Relaxed structures: Amm2 BaTiO3(010) on P-3m1 BaMg2As2(0001)

4 cells of BaTiO3(010) on 5 of BaMg2As2(0001), with [100] along [1-100]; the film is strained by −1.7% and −2.6% in the plane and +1.5% along its normal. The learned potential PET-MAD placed the film on the substrate, for up to three pairs of terminations. DFT then relaxed up to 6 Å on each side of the interface, with the rest of the substrate held and the rest of the film rigid, and the same atoms of each slab alone.

The interface (30 As, 43 Ba, 30 Mg, 84 O and 28 Ti atoms), relaxed in r2SCAN+rVV10:
215
Lattice="0 7.7389 0 -11.1701 -3.8694 0 0 0 56" pbc="T T F"
Mg -8.941 -2.578 6.636
Mg -6.707 1.292 6.636
Mg -2.239 1.292 6.636
Mg -4.473 5.161 6.636
Mg -0.004 5.161 6.636
As -6.705 -1.29 7.212
As -8.939 2.58 7.212
As -4.471 2.58 7.212
As -0.003 2.58 7.212
As -2.237 6.449 7.212
Ba -11.168 -3.865 9.409
Ba -8.934 0.005 9.409
Ba -4.466 0.005 9.409
Ba -6.7 3.874 9.409
Ba -2.232 3.874 9.409
As -8.936 -2.58 11.515
As -6.702 1.29 11.515
As -2.234 1.29 11.515
As -4.468 5.159 11.515
As 0 5.159 11.515
Mg -6.702 -1.29 12.314
Mg -8.936 2.58 12.314
Mg -4.468 2.58 12.314
Mg 0 2.58 12.314
Mg -2.234 6.449 12.314
Mg -8.936 -2.58 14.211
Mg -6.702 1.29 14.211
Mg -2.234 1.29 14.211
Mg -4.468 5.159 14.211
Mg 0 5.159 14.211
As -6.702 -1.29 15.009
As -8.936 2.58 15.009
As -4.468 2.58 15.009
As 0 2.58 15.009
As -2.234 6.449 15.009
Ba -8.936 0 17.127
Ba -4.468 0 17.127
Ba 0 0 17.127
Ba -6.702 3.869 17.127
Ba -2.234 3.869 17.127
As -8.936 -2.58 19.244
As -6.702 1.29 19.244
As -2.234 1.29 19.244
As -4.468 5.159 19.244
As 0 5.159 19.244
Mg -6.702 -1.29 20.043
Mg -8.936 2.58 20.043
Mg -4.468 2.58 20.043
Mg 0 2.58 20.043
Mg -2.234 6.449 20.043
Mg -8.936 -2.58 21.94
Mg -6.702 1.29 21.94
Mg -2.234 1.29 21.94
Mg -4.468 5.159 21.94
Mg 0 5.159 21.94
As -6.702 -1.29 22.738
As -8.936 2.58 22.738
As -4.468 2.58 22.738
As 0 2.58 22.738
As -2.234 6.449 22.738
Ba -11.119 -3.829 24.844
Ba -4.518 0.054 24.816
Ba -2.228 3.776 24.814
Ba -8.902 0.006 24.93
Ba -6.74 3.873 24.921
As -4.398 5.135 26.734
As -0.096 5.124 26.83
As -8.69 -2.492 27.239
As -6.85 1.363 27.156
As -2.184 1.31 27.311
Mg -2.276 6.442 27.317
Mg -10.957 -1.232 27.784
Mg -6.289 -1.155 27.782
Mg -4.569 2.643 27.757
Mg -9.311 2.699 27.844
O -10.364 2.859 29.558
O -5.037 2.853 29.64
O -10.889 -1.081 29.746
O -5.431 -1.08 29.679
Ba -1.072 0.8 30.644
Ba -6.663 0.945 30.65
Ba -1.022 4.81 30.585
Ba -6.695 4.668 30.701
O -3.753 0.831 30.94
O -3.678 4.794 30.9
Ti -4.131 -1.071 30.958
O -9.301 0.837 30.98
O -9.314 -2.972 31.078
Ti -9.626 -1.075 31.054
Ti -9.549 2.804 31.121
Ti -3.964 2.809 31.052
O -2.3 2.811 32.21
O -7.918 -1.05 32.286
O -10.871 2.781 32.33
O -7.935 2.793 32.309
O -2.394 6.681 32.314
O -5.223 -1.091 32.382
O -10.768 -1.043 32.438
O -5.197 2.83 32.358
Ti -6.767 -1.062 33.736
Ti -1.165 2.807 33.741
Ti -1.211 6.672 33.732
Ba -9.475 -2.998 33.832
Ba -9.469 0.869 33.824
O -6.598 0.88 33.777
Ba -3.88 0.855 33.791
O -1.031 0.877 33.762
Ti -6.738 2.805 33.797
O -6.618 4.735 33.771
O -1.042 4.741 33.779
Ba -3.875 4.754 33.796
O -8.029 -1.058 35.15
O -2.451 2.806 35.129
O -5.219 -1.062 35.25
O -10.794 2.81 35.247
O -8.012 2.808 35.165
O -5.229 2.812 35.239
O -2.442 6.684 35.165
O -10.818 -1.059 35.256
O -9.405 -2.985 36.646
Ti -9.556 -1.09 36.646
Ti -3.971 -1.089 36.646
O -9.405 0.884 36.646
Ba -6.692 0.868 36.644
O -3.82 0.884 36.646
Ba -1.107 0.868 36.644
Ti -9.556 2.78 36.646
Ti -3.971 2.78 36.646
Ba -6.692 4.737 36.644
Ba -1.107 4.738 36.644
O -3.82 4.754 36.646
O -10.794 -1.047 38.059
O -8.003 -1.046 38.109
O -5.21 -1.047 38.059
O -10.794 2.823 38.059
O -8.003 2.823 38.109
O -5.21 2.823 38.059
O -2.417 2.823 38.109
O -2.417 6.692 38.109
Ba -9.484 -3.001 39.52
Ti -6.764 -1.089 39.522
Ba -9.484 0.868 39.52
O -6.612 0.884 39.522
Ba -3.899 0.868 39.52
O -1.027 0.884 39.522
Ti -6.764 2.78 39.522
Ti -1.179 2.78 39.522
Ba -3.899 4.737 39.52
O -6.612 4.754 39.522
O -1.027 4.754 39.522
Ti -1.179 6.649 39.522
O -8.002 -1.047 40.935
O -8.002 2.823 40.935
O -2.417 2.823 40.935
O -2.417 6.692 40.935
O -10.795 -1.046 40.985
O -5.21 -1.046 40.985
O -10.795 2.823 40.985
O -5.21 2.823 40.985
O -9.405 -2.985 42.398
Ti -9.556 -1.09 42.398
Ti -3.971 -1.089 42.398
O -9.405 0.884 42.398
Ba -6.692 0.868 42.396
O -3.82 0.884 42.398
Ba -1.107 0.868 42.396
Ti -9.556 2.78 42.398
Ti -3.971 2.78 42.398
Ba -6.692 4.737 42.396
Ba -1.107 4.738 42.396
O -3.82 4.754 42.398
O -10.794 -1.047 43.81
O -5.21 -1.047 43.81
O -10.794 2.823 43.81
O -5.21 2.823 43.81
O -8.003 -1.046 43.861
O -8.003 2.823 43.861
O -2.417 2.823 43.861
O -2.417 6.692 43.861
Ba -9.474 -2.991 45.237
Ba -9.474 0.878 45.237
Ba -3.889 0.878 45.237
Ba -3.889 4.747 45.237
Ti -6.777 -1.062 45.293
O -6.611 0.886 45.281
O -1.026 0.886 45.281
Ti -6.777 2.808 45.293
Ti -1.192 2.808 45.293
O -6.611 4.755 45.281
O -1.026 4.755 45.281
Ti -1.192 6.677 45.293
O -10.81 -1.051 46.669
O -7.955 -1.052 46.73
O -5.225 -1.051 46.669
O -10.81 2.819 46.669
O -7.955 2.817 46.73
O -5.225 2.819 46.669
O -2.37 2.817 46.73
O -2.37 6.687 46.73
Ti -9.681 -1.055 48.08
Ti -4.096 -1.055 48.08
Ti -9.681 2.815 48.08
Ti -4.096 2.815 48.08
O -9.283 -2.988 48.195
O -9.283 0.881 48.195
O -3.698 0.881 48.195
O -3.698 4.751 48.195
Ba -6.676 0.88 48.279
Ba -1.091 0.88 48.279
Ba -6.676 4.749 48.279
Ba -1.091 4.749 48.279
O -10.88 -1.054 49.345
O -5.295 -1.054 49.345
O -10.88 2.815 49.345
O -5.295 2.815 49.345

The strained slab of Amm2 BaTiO3(010) alone (28 Ba, 84 O and 28 Ti atoms), relaxed in r2SCAN+rVV10:
140
Lattice="0 7.7389 0 -11.1701 -3.8694 0 0 0 33.6" pbc="T T F"
O -5.316 -1.05 6.989
O -10.9 -1.05 6.989
O -10.901 2.819 6.989
O -5.315 2.82 6.989
O -9.297 -2.985 8.133
O -9.296 0.884 8.134
Ba -6.685 0.884 8.059
O -3.712 0.884 8.133
Ba -1.1 0.884 8.057
Ba -6.685 4.754 8.06
O -3.712 4.754 8.134
Ba -1.1 4.754 8.062
Ti -9.69 -1.05 8.24
Ti -4.105 -1.05 8.24
Ti -9.69 2.819 8.24
Ti -4.105 2.819 8.24
O -7.963 -1.05 9.587
O -7.964 2.82 9.587
O -2.378 2.819 9.587
O -2.378 6.69 9.587
O -10.814 -1.05 9.661
O -5.229 -1.05 9.661
O -10.814 2.819 9.661
O -5.229 2.819 9.661
Ti -6.784 -1.052 11.033
O -6.623 0.885 11.039
O -1.038 0.885 11.039
Ti -6.784 2.817 11.033
Ti -1.199 2.817 11.033
O -6.623 4.755 11.039
O -1.038 4.755 11.038
Ti -1.199 6.687 11.033
Ba -9.481 -2.987 11.073
Ba -9.481 0.882 11.073
Ba -3.896 0.882 11.073
Ba -3.896 4.752 11.073
O -8.034 -1.048 12.439
O -8.034 2.822 12.439
O -2.449 2.822 12.439
O -2.449 6.691 12.439
O -10.817 -1.048 12.53
O -5.231 -1.048 12.53
O -10.817 2.821 12.53
O -5.231 2.821 12.53
O -9.415 -2.974 13.925
Ti -9.566 -1.078 13.925
Ti -3.982 -1.078 13.925
O -9.415 0.895 13.925
Ba -6.702 0.879 13.923
O -3.83 0.896 13.925
Ba -1.117 0.879 13.923
Ti -9.566 2.791 13.925
Ti -3.982 2.791 13.925
Ba -6.702 4.749 13.923
Ba -1.117 4.749 13.923
O -3.83 4.765 13.925
O -10.805 -1.035 15.337
O -5.22 -1.035 15.337
O -10.805 2.834 15.337
O -5.22 2.834 15.337
O -8.013 -1.035 15.388
O -8.013 2.834 15.388
O -2.428 2.834 15.388
O -2.428 6.704 15.388
Ba -9.495 -2.99 16.799
Ti -6.774 -1.078 16.8
Ba -9.495 0.879 16.799
O -6.622 0.895 16.801
Ba -3.91 0.879 16.799
O -1.037 0.895 16.801
Ti -6.774 2.791 16.8
Ti -1.189 2.791 16.8
Ba -3.91 4.749 16.799
O -6.622 4.765 16.801
O -1.037 4.765 16.801
Ti -1.189 6.66 16.8
O -8.012 -1.035 18.213
O -8.012 2.834 18.213
O -2.427 2.834 18.213
O -2.427 6.703 18.213
O -10.806 -1.035 18.263
O -5.221 -1.035 18.263
O -10.806 2.834 18.263
O -5.221 2.834 18.263
O -9.415 -2.974 19.677
Ti -9.566 -1.078 19.676
Ti -3.982 -1.078 19.676
O -9.415 0.895 19.677
Ba -6.702 0.879 19.674
O -3.83 0.896 19.677
Ba -1.117 0.879 19.674
Ti -9.566 2.791 19.676
Ti -3.982 2.791 19.676
Ba -6.702 4.749 19.674
Ba -1.117 4.749 19.674
O -3.83 4.765 19.677
O -10.805 -1.035 21.089
O -8.013 -1.035 21.139
O -5.22 -1.035 21.089
O -10.805 2.834 21.089
O -8.013 2.834 21.139
O -5.22 2.834 21.089
O -2.428 2.834 21.139
O -2.428 6.704 21.139
Ba -9.485 -2.98 22.516
Ba -9.485 0.889 22.516
Ba -3.9 0.889 22.516
Ba -3.9 4.759 22.516
Ti -6.787 -1.051 22.571
O -6.621 0.897 22.56
O -1.036 0.897 22.56
Ti -6.787 2.819 22.571
Ti -1.202 2.819 22.571
O -6.621 4.767 22.56
O -1.036 4.767 22.56
Ti -1.202 6.688 22.571
O -10.82 -1.039 23.948
O -5.235 -1.039 23.948
O -10.82 2.83 23.948
O -5.235 2.83 23.948
O -7.966 -1.041 24.009
O -7.966 2.829 24.009
O -2.381 2.829 24.009
O -2.381 6.698 24.009
Ti -9.691 -1.044 25.358
Ti -4.106 -1.044 25.358
Ti -9.691 2.826 25.358
Ti -4.106 2.826 25.358
O -9.294 -2.977 25.473
O -9.294 0.892 25.473
O -3.709 0.892 25.473
O -3.709 4.762 25.473
Ba -6.687 0.891 25.557
Ba -1.102 0.891 25.557
Ba -6.687 4.761 25.557
Ba -1.102 4.761 25.557
O -10.89 -1.043 26.623
O -5.305 -1.043 26.623
O -10.89 2.826 26.623
O -5.305 2.827 26.623
